Relaxed point defects in CdSb2 (I4122)

Each is one defect in a periodic cell, named by the atoms that it adds and removes. Nearby atoms may have rearranged, and its site needn't be the most stable one. Unless it was free, the lattice is the bulk crystal's, which may come from another functional.

One interstitial Cu atom (Cd16CuSb32, charge +3), relaxed in r2SCAN+rVV10:
49
Lattice="-8.6496 8.6496 0 -8.6496 -8.6496 0 -8.6496 0 10.0822" pbc="T T T"
Sb -3.982 -2.218 0.477
Sb -13.215 2.349 0.484
Sb -12.605 -2.151 0.644
Sb -4.653 2.15 0.648
Cd -8.642 -4.242 1.173
Cd -8.768 4.145 1.208
Sb -6.45 0.339 1.848
Sb -10.751 -0.36 1.872
Sb -14.847 0.595 1.902
Sb -10.939 8.058 2.037
Cd -13.02 -4.273 2.52
Cu -17.15 -0.108 2.547
Cd -13.099 4.485 2.541
Sb -8.965 -2.145 3.142
Sb -8.275 2.115 3.138
Sb -16.952 2.366 3.148
Sb -9.055 6.174 3.243
Cd -4.456 -0.044 3.833
Cd -12.813 0.052 3.805
Sb -15.13 -4.703 4.39
Sb -10.771 -3.93 4.357
Sb -15.096 4.041 4.537
Sb -10.931 4.52 4.558
Cd -8.642 0.029 5.052
Cd -17.383 0.088 5.157
Sb -13.325 -6.484 5.641
Sb -12.599 -2.131 5.636
Sb -13.352 2.157 5.697
Sb -12.692 6.478 5.7
Cd -17.271 -4.33 6.295
Cd -17.425 4.193 6.315
Sb -10.746 -0.384 6.935
Sb -15.107 0.317 6.932
Sb -6.47 0.407 6.921
Sb -19.501 -0.371 6.976
Cd -12.992 -4.292 7.458
Cd -13.059 4.389 7.615
Sb -16.928 -6.456 8.199
Sb -17.705 -2.172 8.18
Sb -16.92 2.114 8.2
Sb -17.596 6.482 8.179
Cd -21.744 -0.088 8.848
Cd -12.908 0.068 8.785
Sb -19.416 4.659 9.342
Sb -15.106 -4.576 9.381
Sb -19.473 -3.975 9.437
Sb -15.123 3.93 9.506
Cd -8.734 0.058 10.033
Cd -17.298 -0.017 10.061

One interstitial Cu atom (Cd16CuSb32, charge -1), loosely relaxed in r2SCAN+rVV10:
49
Lattice="-8.6496 8.6496 0 -8.6496 -8.6496 0 -8.6496 0 10.0822" pbc="T T T"
Cd -8.67 0.028 0.059
Sb -12.787 -2.149 0.581
Sb -4.663 2.144 0.644
Sb -3.96 -2.194 0.664
Sb -13.348 2.144 0.672
Cd -8.631 -4.335 1.232
Cd -8.591 4.321 1.181
Cu -15.177 -2.581 1.732
Sb -10.899 -0.362 1.858
Sb -2.124 -0.378 1.87
Sb -15.181 0.335 1.943
Sb -6.479 0.362 1.905
Cd -12.985 -4.319 2.542
Cd -12.955 4.299 2.576
Sb -9.081 -2.16 3.082
Sb -17.551 -2.116 3.133
Sb -8.327 2.161 3.121
Sb -17.027 2.228 3.205
Cd -12.992 -0.038 3.811
Cd -4.283 0.023 3.764
Sb -15.163 -4.681 4.389
Sb -10.763 -4.019 4.409
Sb -15.142 3.973 4.439
Sb -10.725 4.703 4.409
Cd -8.651 -0.011 5.007
Cd -17.312 0.034 5.066
Sb -13.344 -6.483 5.641
Sb -12.582 6.516 5.639
Sb -12.598 -2.183 5.675
Sb -13.363 2.128 5.658
Cd -17.253 -4.22 6.355
Cd -17.25 4.36 6.359
Sb -10.793 -0.373 6.928
Sb -15.128 0.311 6.946
Sb -6.498 0.389 6.912
Sb -19.444 -0.348 6.955
Cd -12.943 -4.357 7.544
Cd -12.892 4.309 7.488
Sb -16.966 -6.433 8.203
Sb -16.935 2.126 8.2
Sb -17.663 6.495 8.24
Sb -17.729 -2.167 8.297
Cd -12.967 -0.047 8.835
Cd -21.643 0.051 8.77
Sb -15.084 -4.675 9.445
Sb -15.062 3.93 9.381
Sb -19.47 -4.042 9.479
Sb -19.46 4.667 9.456
Cd -17.282 -8.615 10.06

One interstitial Cu atom (Cd16CuSb32, atomic moments summing to 0.5 μB), relaxed in r2SCAN+rVV10:
49
Lattice="-8.6496 8.6496 0 -8.6496 -8.6496 0 -8.6496 0 10.0822" pbc="T T T"
Cd -8.674 0.028 0.045
Sb -12.734 -2.132 0.596
Sb -13.338 2.131 0.643
Sb -4.681 2.165 0.639
Sb -3.95 -2.178 0.657
Cd -8.63 4.301 1.218
Cd -8.648 -4.336 1.253
Cu -15.175 -2.581 1.746
Sb -2.115 -0.365 1.863
Sb -10.873 -0.348 1.891
Sb -15.144 0.321 1.924
Sb -6.477 0.368 1.898
Cd -12.981 -4.326 2.537
Cd -12.952 4.299 2.539
Sb -9.073 -2.163 3.111
Sb -17.569 -2.119 3.148
Sb -8.308 2.16 3.136
Sb -16.988 2.176 3.18
Cd -12.982 -0.027 3.834
Cd -4.286 0.021 3.756
Sb -15.152 -4.677 4.404
Sb -10.796 -3.995 4.411
Sb -15.131 3.955 4.407
Sb -10.733 4.68 4.386
Cd -8.671 -0.005 5.013
Cd -17.288 0.035 5.086
Sb -12.572 6.496 5.616
Sb -13.337 -6.483 5.65
Sb -12.615 -2.189 5.691
Sb -13.361 2.147 5.677
Cd -17.273 -4.251 6.346
Cd -17.268 4.329 6.313
Sb -19.444 -0.361 6.935
Sb -10.799 -0.38 6.932
Sb -6.495 0.376 6.897
Sb -15.128 0.349 6.978
Cd -12.923 4.337 7.499
Cd -12.964 -4.353 7.572
Sb -16.952 -6.46 8.186
Sb -16.949 2.158 8.211
Sb -17.655 6.48 8.199
Sb -17.716 -2.164 8.273
Cd -21.642 0.036 8.756
Cd -12.956 -0.021 8.845
Sb -15.088 3.976 9.416
Sb -15.113 -4.699 9.465
Sb -19.488 -4.012 9.48
Sb -19.449 4.681 9.456
Cd -17.281 -8.631 10.044

One interstitial Cu atom (Cd32CuSb64, charge +1), relaxed in r2SCAN+rVV10:
97
Lattice="8.6496 -8.6496 -10.0822 -8.6496 -8.6496 -10.0822 8.6496 8.6496 -10.0822" pbc="T T T"
Sb 9.024 -6.487 -27.108
Sb 4.739 -10.814 -24.581
Sb 4.01 -6.484 -24.58
Cd 8.663 -4.327 -23.934
Sb 6.527 -9.009 -23.313
Cd 4.378 -4.328 -22.686
Sb 8.339 -2.151 -22.054
Sb 9.022 -6.485 -22.043
Cd 4.365 -8.637 -21.427
Sb 2.156 -13.312 -20.827
Sb 2.209 -4.678 -20.806
Sb 10.837 -4.699 -20.785
Sb 6.523 -3.941 -20.776
Cd 0.081 -0.136 -20.167
Cd 8.698 0.004 -20.151
Cd 0.022 -8.597 -20.144
Sb 4.718 -2.117 -19.561
Sb 4.716 -10.803 -19.542
Sb 4.011 -6.47 -19.544
Sb 13.37 -2.206 -19.508
Cd 0.011 -12.973 -18.903
Cd 0.047 -4.328 -18.919
Cd 8.73 -4.186 -18.903
Sb 6.511 -9 -18.269
Sb 2.209 -8.279 -18.285
Sb 15.176 -0.384 -18.287
Sb 6.505 -0.31 -18.278
Sb 2.185 0.375 -18.284
Sb 10.856 0.352 -18.262
Cd 4.335 -4.283 -17.679
Cd 4.316 -12.926 -17.631
Sb -0.333 -10.803 -17.025
Sb 0.417 -6.479 -17.021
Sb 9.021 -6.463 -17.013
Sb -0.307 -2.168 -17.022
Sb 8.281 -2.107 -16.991
Sb 9.071 2.163 -17.005
Cd 4.348 -8.655 -16.377
Cd 4.339 0.01 -16.384
Cd 13.025 0.003 -16.383
Sb 2.166 -13.336 -15.751
Sb -2.128 -12.61 -15.752
Sb 2.216 -4.686 -15.754
Sb 10.889 -4.525 -15.841
Sb 6.485 -3.942 -15.768
Sb -2.091 -3.962 -15.721
Cd 0.081 -8.648 -15.149
Cd 0.019 0.003 -15.135
Cd 8.673 0.044 -15.093
Sb -3.916 -10.806 -14.485
Sb 4.703 -10.831 -14.494
Sb -4.673 -6.485 -14.495
Sb 4.017 -6.483 -14.498
Cu 9.875 -6.489 -14.494
Sb 4.708 -2.142 -14.489
Sb 3.966 2.164 -14.496
Cd 8.646 -4.169 -13.877
Cd 8.672 4.283 -13.894
Cd 0.08 -4.325 -13.839
Sb -2.089 -9.011 -13.263
Sb 6.485 -9.031 -13.214
Sb 2.211 -8.283 -13.231
Sb 6.501 -0.334 -13.224
Sb 2.163 0.362 -13.23
Sb 10.86 0.356 -13.234
Cd -4.305 -4.309 -12.603
Cd 4.351 -4.319 -12.611
Cd 4.343 4.314 -12.602
Sb 0.413 -6.492 -11.965
Sb 9.018 -6.508 -11.973
Sb -0.335 -2.165 -11.971
Sb 9.066 2.162 -11.981
Sb 8.284 6.442 -12.005
Sb 8.291 -2.13 -11.945
Cd 4.315 -0.047 -11.355
Cd 4.328 -8.69 -11.307
Cd -4.087 -8.496 -11.299
Sb 2.212 -4.693 -10.703
Sb -2.142 -3.967 -10.709
Sb 6.505 -3.972 -10.713
Sb 6.505 4.639 -10.708
Cd 0.015 -0.001 -10.084
Sb 4.01 -6.496 -9.45
Sb 3.954 2.113 -9.469
Sb -4.698 -6.429 -9.445
Sb 4.717 -2.167 -9.441
Cd 0.02 -4.376 -8.843
Sb 6.513 -0.355 -8.19
Sb 2.156 0.34 -8.16
Cd 4.368 -4.335 -7.561
Cd 4.568 4.172 -7.608
Sb -0.355 -2.188 -6.965
Cd 4.344 -0.012 -6.302
Sb 2.215 -4.678 -5.669
Sb -2.152 -3.985 -5.675
Cd -0.01 -0.15 -5.029
Sb 2.229 0.196 -3.058
